Relaxed structures: In0.25Al0.0625Ga0.6875As0.1875Sb0.8125/In0.25Al0.0625Ga0.6875Sb on GaSb(001)

Each layer is strained to the substrate's lattice, and an alloy is one quasirandom cell.

Bulk In0.25Al0.0625Ga0.6875As0.1875Sb0.8125, strained in its (001) plane (1 Al, 3 As, 11 Ga, 4 In and 13 Sb atoms), relaxed in r2SCAN+rVV10:
32
Lattice="8.6394 0 0 0 8.6394 0 0 0 12.304" pbc="T T T"
Ga 4.411 4.344 0.815
Ga 8.552 4.34 0.81
In 4.406 8.623 0.799
Al 8.531 8.618 0.824
Sb 2.161 4.325 2.249
As 6.483 4.407 2.184
As 6.565 8.53 2.309
Sb 2.08 0.004 2.399
In 6.494 2.192 3.659
Ga 6.501 6.42 3.664
Ga 2.148 2.238 3.852
Ga 2.153 6.411 3.85
Sb 4.377 6.369 5.279
Sb 8.593 6.355 5.301
Sb 0.031 2.274 5.384
Sb 4.289 2.265 5.362
In 0.005 8.614 6.914
In 4.318 8.616 6.912
Ga 4.42 4.336 6.992
Ga 8.537 4.334 6.998
As 6.49 4.322 8.437
Sb 2.146 4.339 8.454
Sb 6.48 0.003 8.618
Sb 2.161 0.001 8.655
Ga 6.497 2.306 9.941
Ga 6.498 6.338 9.934
Ga 2.139 2.231 10.08
Ga 2.139 6.427 10.068
Sb 4.369 2.28 11.508
Sb 4.355 6.367 11.474
Sb 8.582 2.192 11.586
Sb 8.599 6.449 11.553

A superlattice of the two layers (3 Al, 5 As, 32 Ga, 13 In and 43 Sb atoms), relaxed in r2SCAN:
96
Lattice="8.6394 0 0 0 8.6394 0 0 0 37.4142" pbc="T T T"
Ga 8.532 4.369 0.745
Ga 4.427 4.377 0.799
Al 8.534 8.588 0.842
In 4.388 8.594 0.877
Sb 2.148 4.33 2.207
As 6.493 4.437 2.172
As 6.575 8.502 2.33
Sb 2.058 8.635 2.434
In 6.501 2.197 3.635
Ga 6.506 6.413 3.69
Ga 2.139 2.252 3.838
Ga 2.142 6.39 3.852
Sb 4.29 2.265 5.339
Sb 8.596 6.346 5.314
Sb 4.369 6.36 5.28
Sb 0.028 2.276 5.373
In 0.008 8.616 6.909
In 4.316 8.617 6.905
Ga 4.423 4.327 6.984
Ga 8.535 4.326 6.994
Sb 2.144 4.329 8.439
As 6.494 4.319 8.426
Sb 6.483 0.002 8.613
Sb 2.16 8.637 8.653
Ga 6.504 2.312 9.932
Ga 6.504 6.329 9.928
Ga 2.135 2.234 10.07
Ga 2.135 6.413 10.055
Sb 4.369 2.295 11.478
Sb 4.356 6.346 11.452
Sb 8.585 2.205 11.586
Sb 8.601 6.434 11.56
In 4.418 8.627 13.028
Ga 4.409 4.337 13.117
Al 8.527 8.622 13.105
Ga 8.561 4.335 13.154
As 6.463 4.399 14.508
Sb 2.109 0.007 14.619
Sb 2.19 4.319 14.599
As 6.545 8.55 14.564
Ga 6.462 6.456 15.928
In 6.465 2.173 15.984
Ga 2.199 2.174 16.143
Ga 2.189 6.471 16.127
Sb 8.584 6.455 17.484
Sb 0.061 2.18 17.623
Sb 4.386 6.477 17.614
Sb 4.286 2.167 17.751
Ga 4.359 4.367 19.244
Ga 4.357 8.598 19.208
In 8.604 8.59 19.247
In 8.609 4.368 19.295
Sb 2.265 4.441 20.842
Sb 2.27 8.525 20.793
Sb 6.369 8.638 20.905
Sb 6.381 4.323 20.952
In 2.203 2.144 22.404
Ga 6.408 2.139 22.46
Ga 2.226 6.506 22.461
Ga 6.433 6.502 22.457
Sb 0.006 6.565 23.917
Sb 8.553 2.073 23.984
Sb 4.381 2.164 24.124
Sb 4.332 6.487 24.058
Ga 4.339 4.343 25.605
In 8.629 4.338 25.597
Ga 4.332 8.627 25.598
Ga 8.623 8.62 25.584
Sb 2.175 8.636 27.114
Sb 6.461 8.627 27.143
Sb 2.266 4.329 27.208
Sb 6.381 4.33 27.239
Al 2.214 2.138 28.704
Ga 6.413 2.133 28.71
Ga 2.229 6.508 28.698
Ga 6.428 6.506 28.711
Sb 8.629 2.145 30.127
Sb 0.004 6.494 30.109
Sb 4.335 6.504 30.332
Sb 4.319 2.136 30.355
In 8.619 4.329 31.821
Ga 4.333 4.33 31.873
Ga 4.332 8.628 31.916
In 8.623 8.628 31.87
Sb 2.222 4.383 33.446
Sb 6.4 0.006 33.544
Sb 6.411 4.317 33.505
Sb 2.234 8.568 33.497
Ga 6.461 6.468 35.039
In 2.156 2.174 35.136
Ga 6.454 2.175 35.06
Ga 2.168 6.456 35.056
Sb 4.324 6.415 36.571
Sb 8.623 6.492 36.58
Sb 8.501 2.146 36.727
Sb 4.434 2.236 36.717
